Relaxed structures: WSSe on TiNBr

In the stack, the two sheets are strained by up to about 3% to share a cell.

The stack (Br22N22S16Se16Ti22W16), relaxed in r2SCAN+rVV10:
114
Lattice="8.5476 0 0 2.7197 16.9626 0 0 0 26.2626" pbc="T T F"
Br 6.729 0.771 7
Br 3.09 2.313 7
Br 8 3.855 7.001
Br 4.362 5.397 7
Br 9.272 6.94 7
Br 5.634 8.481 7.001
Br 1.995 10.023 7
Br 6.905 11.566 7
Br 3.267 13.107 7.001
Br 8.177 14.649 7
Br 4.538 16.192 7
Ti 2.454 0.771 8.988
Ti 7.364 2.313 8.988
Ti 3.726 3.856 8.988
Ti 8.636 5.397 8.988
Ti 4.998 6.939 8.988
Ti 1.36 8.481 8.988
Ti 6.269 10.023 8.988
Ti 2.631 11.565 8.988
Ti 7.541 13.107 8.988
Ti 3.903 14.649 8.988
Ti 8.812 16.192 8.988
N 4.274 0 9.388
N 0.635 1.543 9.388
N 5.546 3.085 9.388
N 1.907 4.626 9.388
N 6.817 6.168 9.388
N 3.179 7.711 9.388
N 8.088 9.252 9.388
N 4.45 10.794 9.388
N 9.36 12.336 9.388
N 5.721 13.878 9.387
N 10.632 15.42 9.387
N 6.728 0.771 10.094
N 3.091 2.313 10.094
N 8 3.855 10.094
N 4.362 5.397 10.094
N 9.272 6.939 10.094
N 5.633 8.481 10.094
N 1.995 10.023 10.093
N 6.905 11.566 10.094
N 3.267 13.107 10.094
N 8.176 14.649 10.094
N 4.539 16.192 10.094
Ti 0 0 10.488
Ti 4.909 1.542 10.489
Ti 1.271 3.085 10.49
Ti 6.181 4.626 10.49
Ti 2.543 6.168 10.49
Ti 7.452 7.711 10.49
Ti 3.815 9.252 10.49
Ti 8.724 10.794 10.49
Ti 5.086 12.336 10.489
Ti 9.996 13.877 10.488
Ti 6.357 15.421 10.488
Br 4.271 0.002 12.483
Br 0.636 1.543 12.485
Br 5.549 3.087 12.482
Br 1.908 4.63 12.483
Br 6.817 6.169 12.485
Br 3.178 7.708 12.485
Br 8.086 9.251 12.485
Br 4.448 10.794 12.486
Br 9.362 12.334 12.485
Br 5.723 13.875 12.478
Br 10.63 15.42 12.477
Se 2.147 0.524 16.027
Se 7.656 1.585 16.028
Se 4.621 2.643 16.032
Se 1.587 3.702 16.033
Se 7.101 4.763 16.029
Se 4.065 5.824 16.024
Se 9.576 6.886 16.024
Se 6.541 7.947 16.027
Se 3.507 9.008 16.029
Se 9.021 10.069 16.03
Se 5.986 11.128 16.027
Se 2.948 12.188 16.026
Se 8.458 13.249 16.03
Se 5.424 14.309 16.037
Se 10.938 15.367 16.038
Se 7.904 16.425 16.032
W 0.312 0.168 17.733
W 5.824 1.226 17.734
W 2.788 2.286 17.734
W 8.3 3.346 17.733
W 5.265 4.407 17.732
W 2.23 5.468 17.73
W 7.742 6.528 17.73
W 4.706 7.587 17.731
W 1.671 8.648 17.731
W 7.184 9.708 17.732
W 4.149 10.769 17.731
W 9.661 11.829 17.732
W 6.625 12.889 17.734
W 3.59 13.948 17.736
W 9.102 15.009 17.736
W 6.067 16.07 17.734
S 2.147 0.525 19.264
S 7.66 1.586 19.263
S 4.624 2.646 19.264
S 1.589 3.706 19.264
S 7.101 4.766 19.263
S 4.065 5.826 19.262
S 9.578 6.886 19.262
S 6.541 7.946 19.263
S 3.507 9.006 19.263
S 9.02 10.067 19.263
S 5.984 11.127 19.262
S 2.948 12.186 19.263
S 8.461 13.247 19.264
S 5.425 14.307 19.265
S 10.938 15.368 19.265
S 7.901 16.428 19.265
